Relaxed crystal structures

Ag2AlBO4 (I-4), relaxed in B3LYP:
{"group": "I-4", "cell": {"a": 4.879, "c": 7.527}, "sites": [["Ag", "2a", 0, 0, 0], ["Ag", "2c", 0, 0.5, 0.25], ["Al", "2b", 0, 0, 0.5], ["B", "2d", 0, 0.5, 0.75], ["O", "8g", 0.1103, 0.2756, 0.6356]]}

Li2AlBTe4 (I-4), relaxed in B3LYP:
{"group": "I-4", "cell": {"a": 6.306, "c": 11.158}, "sites": [["Li", "2a", 0, 0, 0], ["Li", "2c", 0, 0.5, 0.25], ["Al", "2b", 0, 0, 0.5], ["B", "2d", 0, 0.5, 0.75], ["Te", "8g", 0.2086, 0.279, 0.6336]]}

NaLiAlBTe4 (I-4), relaxed in B3LYP:
{"group": "I-4", "cell": {"a": 6.675, "c": 10.537}, "sites": [["Li", "2a", 0, 0, 0], ["Na", "2c", 0, 0.5, 0.25], ["Al", "2b", 0, 0, 0.5], ["B", "2d", 0, 0.5, 0.75], ["Te", "8g", 0.1909, 0.2867, 0.6275]]}

Li2AlBTe4 (Pc), relaxed in B3LYP:
{"group": "Pn", "cell": {"a": 8.848, "b": 7.216, "c": 6.989, "beta": 89.7}, "sites": [["Li", "2a", 0.625, 0.8281, 0.995], ["Li", "2a", 0.3809, 0.6529, 0.4891], ["Al", "2a", 0.1327, 0.8151, -0.0062], ["B", "2a", 0.8799, 0.6828, 0.4931], ["Te", "2a", 0.0994, 0.8109, 0.3747], ["Te", "2a", 0.8839, 0.6966, 0.8261], ["Te", "2a", 0.3744, 0.6217, 0.8886], ["Te", "2a", 0.1645, 0.1684, 0.8875]]}

LiMg2BTe4 (I-42m), relaxed in B3LYP:
{"group": "I-42m", "cell": {"a": 6.387, "c": 11.704}, "sites": [["B", "2a", 0, 0, 0], ["Li", "2b", 0, 0, 0.5], ["Mg", "4d", 0, 0.5, 0.25], ["Te", "8i", 0.2132, 0.2132, 0.1107]]}

Li2MgAlBTe5 (C2221), relaxed in B3LYP:
{"group": "C222_1", "cell": {"a": 28.999, "b": 6.258, "c": 6.454}, "sites": [["Mg", "4a", 0.7488, 0, 0], ["B", "4a", 0.1484, 0, 0], ["Li", "4a", 0.3509, 0, 0], ["Al", "4a", 0.5539, 0, 0], ["Li", "4a", 0.9499, 0, 0], ["Te", "8c", 0.8066, 0.2095, 0.2832], ["Te", "8c", 0.8959, 0.2196, 0.7123], ["Te", "4b", 0, 0.2772, 0.25]]}

NaLiMgAlBTe5 (C2221), relaxed in B3LYP:
{"group": "C222_1", "cell": {"a": 27.851, "b": 6.499, "c": 6.772}, "sites": [["Mg", "4a", 0.7487, 0, 0], ["B", "4a", 0.1485, 0, 0], ["Na", "4a", 0.3496, 0, 0], ["Al", "4a", 0.5539, 0, 0], ["Li", "4a", 0.9512, 0, 0], ["Te", "8c", 0.804, 0.1975, 0.2948], ["Te", "8c", 0.8977, 0.2125, 0.6986], ["Te", "4b", 0, 0.2881, 0.25]]}

Li5Al3B2Te10 (I-4), relaxed in B3LYP:
{"group": "I-4", "cell": {"a": 14.144, "c": 11.356}, "sites": [["Al", "2a", 0, 0, 0], ["Al", "2c", 0, 0.5, 0.25], ["Al", "8g", 0.0994, 0.2073, 0.7424], ["B", "8g", 0.3986, 0.802, -0.0028], ["Li", "2b", 0, 0, 0.5], ["Li", "2d", 0, 0.5, 0.75], ["Li", "8g", 0.4012, 0.8018, 0.5057], ["Li", "8g", 0.1014, 0.2018, 0.2604], ["Te", "8g", 0.0445, 0.8539, 0.8684], ["Te", "8g", 0.4352, 0.6696, 0.8847], ["Te", "8g", 0.844, 0.4695, 0.8928], ["Te", "8g", 0.2347, 0.2694, 0.8857], ["Te", "8g", 0.6406, 0.0704, 0.8786]]}

Li5Al3B2Te10 (I-42d), relaxed in B3LYP:
{"group": "I-42d", "cell": {"a": 6.33, "c": 56.814}, "sites": [["Al", "4a", 0, 0, 0], ["Al", "8c", 0, 0, 0.4026], ["B", "8c", 0, 0, 0.201], ["Li", "4b", 0, 0, 0.5], ["Li", "8c", 0, 0, 0.099], ["Li", "8c", 0, 0, 0.2981], ["Te", "16e", 0.2073, 0.2801, 0.0261], ["Te", "16e", 0.2228, 0.7124, 0.0714], ["Te", "8d", 0.2761, 0.25, 0.125]]}

Li5Al3B2Te10 (P1), relaxed in B3LYP:
{"group": "P1", "cell": {"a": 6.401, "b": 6.291, "c": 16.097, "alpha": 86.25, "beta": 78.29, "gamma": 90.18}, "sites": [["Al", "1a", 0, 0, 0], ["Al", "1a", 0.8872, 0.4674, 0.1943], ["Al", "1a", 0.6022, 0.0368, 0.8082], ["B", "1a", 0.2733, 0.3716, 0.3466], ["B", "1a", 0.6199, 0.6117, 0.6527], ["Li", "1a", 0.4902, 0.5013, 0.0009], ["Li", "1a", 0.4084, 0.97, 0.1956], ["Li", "1a", 0.0918, 0.5305, 0.8023], ["Li", "1a", 0.9575, -0.1996, 0.4509], ["Li", "1a", 0.4563, 0.1765, 0.535], ["Te", "1a", 0.174, 0.2302, 0.1005], ["Te", "1a", 0.7151, 0.7371, 0.0969], ["Te", "1a", 0.2942, 0.7869, 0.9009], ["Te", "1a", 0.7998, 0.2525, 0.9051], ["Te", "1a", 0.1326, 0.6552, 0.2873], ["Te", "1a", 0.5872, 0.2311, 0.3004], ["Te", "1a", 0.8566, 0.7841, 0.7087], ["Te", "1a", 0.4385, 0.3134, 0.7053], ["Te", "1a", 0.0912, 0.227, 0.463], ["Te", "1a", 0.5388, 0.7273, 0.5357]]}
